Relaxed point defects in LaS2 (P21/c)

Each is one defect in a periodic cell, named by the atoms that it adds and removes. Nearby atoms may have rearranged, and its site needn't be the most stable one. Unless it was free, the lattice is the bulk crystal's, which may come from another functional.

S in place of one La atom (La15S33, charge -4, atomic moments summing to 0.6 μB), loosely relaxed in r2SCAN+rVV10:
48
Lattice="-8.2064 0 8.1547 -8.1715 0 -8.2049 -0.0175 -8.2543 8.1798" pbc="T T T"
S -7.162 -1.251 -3.128
La -10.046 -0.896 -3.105
S -9.331 -3.001 -1.093
La -6.357 -2.947 -1.07
S -12.216 -0.599 -0.927
S -4.164 -0.591 -0.895
S -7.237 -5.022 0.665
S -12.223 -3.462 0.844
S -4.047 -3.55 0.844
La -10.067 -5.35 1.035
La -9.97 -1.241 1.038
S -15.315 -1.053 1.021
S -7.074 -1.265 1.097
La -1.844 -1.156 1.07
La -6.34 -3.81 3.018
S -9.281 -3.26 3.032
La -14.597 -3.185 2.971
S -1.133 -3.162 3.025
S -9.343 -7.237 3.061
S -12.332 -5.588 3.195
S -3.848 -5.621 3.171
S -4.174 -1.571 3.193
S -12.234 -1.479 3.193
S -6.637 -6.744 3.397
S -12.299 -6.878 4.885
S -3.829 -6.851 4.854
S -4.091 -2.767 4.943
S -12.204 -2.737 4.889
S -15.249 -5.145 5.049
La -9.992 -0.877 5.13
La -10.106 -4.992 5.15
La -1.767 -4.981 5.159
S -7.069 -0.894 5.17
S -7.294 -4.612 5.508
La -6.393 -7.072 6.283
S -9.236 -7.209 7.037
S -1.133 -7.196 7.168
La -14.582 -7.094 7.204
S -9.404 -2.948 7.162
La -6.347 -2.8 7.238
S -12.286 -4.817 7.285
S -4.084 -4.724 7.302
S -12.191 -7.666 9.005
S -4.122 -7.623 9.014
La -9.958 -5.356 9.185
S -7.067 -5.225 9.175
La -6.376 -7.467 11.102
S -9.246 -7.35 11.16
